Relaxed structures: Mg0.125Zn0.875O/ZnO on ZnO(10−10)

Each layer is strained to the substrate's lattice, and an alloy is one quasirandom cell.

A superlattice of the two layers (Mg4O64Zn60), relaxed in r2SCAN:
128
Lattice="10.428 0 0 0 6.456 0 0 0 22.3743" pbc="T T T"
O 0.664 1.606 0.941
Zn 3.896 1.598 0.944
O 5.875 1.609 0.94
Zn 9.116 1.621 0.929
O 0.664 4.85 0.941
O 5.875 4.847 0.94
Zn 9.116 4.835 0.929
Zn 3.896 4.859 0.944
Mg 1.28 0 1.862
O 3.244 0 1.889
Zn 6.518 0 1.881
O 8.497 0 1.868
Zn 1.293 3.228 1.856
O 3.273 3.228 1.869
Zn 6.499 3.228 1.87
O 8.477 3.228 1.866
O 0.676 0 3.721
Mg 3.894 0 3.734
O 5.856 0 3.734
Zn 9.125 0 3.736
O 0.665 3.228 3.729
Zn 3.89 3.228 3.744
O 5.872 3.228 3.735
Zn 9.117 3.228 3.725
Zn 1.293 1.612 4.67
O 3.272 1.604 4.662
Zn 6.506 1.61 4.663
O 8.483 1.614 4.658
Zn 1.293 4.844 4.67
Zn 6.506 4.846 4.663
O 8.483 4.842 4.658
O 3.272 4.852 4.662
O 0.664 1.622 6.531
Zn 3.895 1.632 6.53
O 5.875 1.619 6.528
Zn 9.116 1.607 6.518
O 0.664 4.833 6.531
Zn 3.895 4.824 6.53
O 5.875 4.837 6.528
Zn 9.116 4.849 6.518
Zn 1.293 0 7.445
O 3.273 0 7.457
Zn 6.5 0 7.458
O 8.478 0 7.454
Mg 1.281 3.228 7.453
O 3.244 3.228 7.477
Zn 6.518 3.228 7.467
O 8.497 3.228 7.457
O 0.666 0 9.317
Zn 3.891 0 9.331
O 5.873 0 9.323
Zn 9.118 0 9.314
O 0.678 3.228 9.311
Mg 3.895 3.228 9.32
O 5.858 3.228 9.32
Zn 9.126 3.228 9.326
Zn 6.509 1.618 10.25
O 8.485 1.614 10.248
Zn 6.509 4.838 10.25
O 8.485 4.842 10.248
Zn 1.295 1.614 10.259
O 3.274 1.625 10.25
Zn 1.295 4.842 10.259
O 3.274 4.831 10.25
O 0.662 1.614 12.119
Zn 3.9 1.612 12.114
O 5.877 1.614 12.116
Zn 9.114 1.614 12.116
O 0.662 4.842 12.119
Zn 3.9 4.844 12.114
O 5.877 4.842 12.116
Zn 9.114 4.842 12.116
Zn 6.507 0 13.05
O 8.483 0 13.049
O 3.271 3.228 13.049
O 8.484 3.228 13.048
Zn 1.294 0 13.052
O 3.27 0 13.051
Zn 1.295 3.228 13.052
Zn 6.507 3.228 13.051
O 0.663 0 14.917
Zn 3.902 0 14.915
O 5.878 0 14.916
Zn 9.115 0 14.914
O 0.663 3.228 14.917
Zn 3.902 3.228 14.914
O 5.877 3.228 14.916
Zn 9.115 3.228 14.914
O 3.271 1.614 15.849
O 8.484 1.614 15.848
O 3.271 4.842 15.849
O 8.484 4.842 15.848
Zn 1.295 1.614 15.851
Zn 6.508 1.614 15.851
Zn 1.295 4.842 15.851
Zn 6.508 4.842 15.851
O 0.663 1.614 17.716
Zn 3.901 1.614 17.715
O 5.877 1.614 17.716
Zn 9.115 1.614 17.713
O 0.663 4.842 17.716
Zn 3.901 4.842 17.715
O 5.877 4.842 17.716
Zn 9.115 4.842 17.713
O 3.27 0 18.649
O 8.484 0 18.647
Zn 1.295 3.228 18.65
O 8.483 3.228 18.647
Zn 1.294 0 18.651
Zn 6.508 0 18.65
O 3.271 3.228 18.651
Zn 6.508 3.228 18.651
O 0.663 0 20.516
Zn 3.9 0 20.515
O 5.876 0 20.515
Zn 9.115 0 20.512
O 0.661 3.228 20.514
Zn 3.901 3.228 20.517
O 5.877 3.228 20.517
Zn 9.114 3.228 20.511
Zn 1.293 1.616 21.449
O 3.269 1.613 21.45
O 8.482 1.614 21.445
Zn 1.293 4.84 21.449
O 3.269 4.843 21.45
O 8.482 4.842 21.445
Zn 6.505 1.614 21.45
Zn 6.505 4.842 21.45
